Relaxed structures: Pt2Sn3 with Co on 1 of 8 Pt sites and Al on 6 of 12 Sn sites

The cell and atoms relaxed within their starting symmetry. The learned potential PET-MAD chose the sites of any additives.

The crystal (Al6CoPt7Sn6), relaxed in r2SCAN:
{"group": "Cm", "cell": {"a": 26.89, "b": 4.076, "c": 7.086, "beta": 105.17}, "sites": [["Al", "2a", 0.2198, 0, 0.8871], ["Al", "2a", 0.2199, 0.5, 0.3867], ["Al", "2a", 0.2794, 0, 0.6134], ["Al", "2a", 0.2798, 0.5, 0.1129], ["Al", "2a", 0.4663, 0.5, 0.2948], ["Al", "2a", 0.4675, 0, 0.8037], ["Co", "2a", 0.0748, 0, 0.4071], ["Pt", "2a", 0.0708, 0.5, 0.9073], ["Pt", "2a", 0.1821, 0, 0.5183], ["Pt", "2a", 0.1829, 0.5, 0.0155], ["Pt", "2a", 0.3166, 0.5, 0.4827], ["Pt", "2a", 0.3168, 0, 0.9831], ["Pt", "2a", 0.4297, 0, 0.0949], ["Pt", "2a", 0.4297, 0.5, 0.5953], ["Sn", "2a", 0.0323, 0, 0.6793], ["Sn", "2a", 0.0337, 0.5, 0.2204], ["Sn", "2a", 0.1252, 0.5, 0.6194], ["Sn", "2a", 0.126, 0, 0.1347], ["Sn", "2a", 0.3734, 0, 0.3724], ["Sn", "2a", 0.3734, 0.5, 0.8711]]}
